Relaxed structures: SrZrP2O8

In SrZrP2O8, every Sr atom was replaced by Ca or Ba. Each began in the structure of SrZrP2O8, and the atoms and the lattice relaxed within its symmetry.

SrZrP2O8 (C2/m), relaxed in rMS-RPBEl (VASP):
{"group": "C2/m", "cell": {"a": 8.564, "b": 5.386, "c": 7.709, "beta": 91.4}, "sites": [["O", "4i", 0.2053, 0.5, 0.0902], ["O", "4i", 0.2275, 0, 0.5839], ["O", "8j", 0.0402, 0.2641, 0.3011], ["P", "4i", 0.1435, 0.5, 0.2725], ["Sr", "2a", 0, 0, 0], ["Zr", "2c", 0, 0, 0.5]]}

CaZrP2O8 (C2/m), relaxed in rMS-RPBEl (VASP):
{"group": "C2/m", "cell": {"a": 8.406, "b": 5.4, "c": 7.383, "beta": 90.42}, "sites": [["Ca", "2a", 0, 0, 0], ["O", "4i", 0.2273, 0.5, 0.9177], ["O", "4i", 0.2331, 0, 0.4251], ["O", "8j", 0.0406, 0.2637, 0.7111], ["P", "4i", 0.148, 0.5, 0.734], ["Zr", "2c", 0, 0, 0.5]]}

CaZrP2O8 (C2/m), relaxed in r2SCAN+D3(BJ) (our DFT code):
{"group": "C2/m", "cell": {"a": 8.129, "b": 5.344, "c": 7.151, "beta": 90.62}, "sites": [["Ca", "2a", 0, 0, 0], ["O", "4i", 0.222, 0.5, 0.0752], ["O", "4i", 0.2431, 0, 0.5691], ["O", "8j", 0.0295, 0.2625, 0.2815], ["P", "4i", 0.1394, 0.5, 0.261], ["Zr", "2c", 0, 0, 0.5]]}

BaZrP2O8 (C2/m), relaxed in rMS-RPBEl (VASP):
{"group": "C2/m", "cell": {"a": 8.808, "b": 5.375, "c": 8.021, "beta": 92.57}, "sites": [["Ba", "2a", 0, 0, 0], ["O", "4i", 0.1879, 0.5, 0.0978], ["O", "4i", 0.2189, 0, 0.5951], ["O", "8j", 0.0458, 0.2648, 0.3139], ["P", "4i", 0.1434, 0.5, 0.2788], ["Zr", "2c", 0, 0, 0.5]]}

CaZrP2O8 (C2/m), held on the lattice of SrZrP2O8, relaxed in r2SCAN (our DFT code):
{"group": "C2/m", "cell": {"a": 8.327, "b": 5.339, "c": 7.553, "beta": 92.31}, "sites": [["Ca", "2a", 0, 0, 0], ["O", "4i", 0.2206, 0.5, 0.0915], ["O", "4i", 0.2363, 0, 0.5728], ["O", "8j", 0.0357, 0.2613, 0.2883], ["P", "4i", 0.1424, 0.5, 0.2676], ["Zr", "2c", 0, 0, 0.5]]}

CaZrP2O8 (C2/m), held on the lattice of SrZrP2O8, relaxed in PBEsol (our DFT code):
{"group": "C2/m", "cell": {"a": 8.352, "b": 5.337, "c": 7.509, "beta": 91.85}, "sites": [["Ca", "2a", 0, 0, 0], ["O", "4i", 0.2251, 0.5, 0.0896], ["O", "4i", 0.2347, 0, 0.5716], ["O", "8j", 0.0374, 0.2603, 0.2879], ["P", "4i", 0.1449, 0.5, 0.2672], ["Zr", "2c", 0, 0, 0.5]]}

CaZrP2O8 (C2/m), held on the lattice of SrZrP2O8, relaxed in rMS-RPBEl (VASP):
{"group": "C2/m", "cell": {"a": 8.566, "b": 5.387, "c": 7.709, "beta": 91.38}, "sites": [["Ca", "2a", 0, 0, 0], ["O", "4i", 0.2235, 0.5, 0.0945], ["O", "4i", 0.228, 0, 0.578], ["O", "8j", 0.0443, 0.2628, 0.2944], ["P", "4i", 0.1492, 0.5, 0.2709], ["Zr", "2c", 0, 0, 0.5]]}

CaZrP2O8 (C2/m), held on the lattice of SrZrP2O8, relaxed in r2SCAN+D3(BJ) (our DFT code):
{"group": "C2/m", "cell": {"a": 8.246, "b": 5.33, "c": 7.514, "beta": 92.65}, "sites": [["Ca", "2a", 0, 0, 0], ["O", "4i", 0.2181, 0.5, 0.0899], ["O", "4i", 0.2392, 0, 0.5714], ["O", "8j", 0.0321, 0.2608, 0.2866], ["P", "4i", 0.1394, 0.5, 0.2664], ["Zr", "2c", 0, 0, 0.5]]}
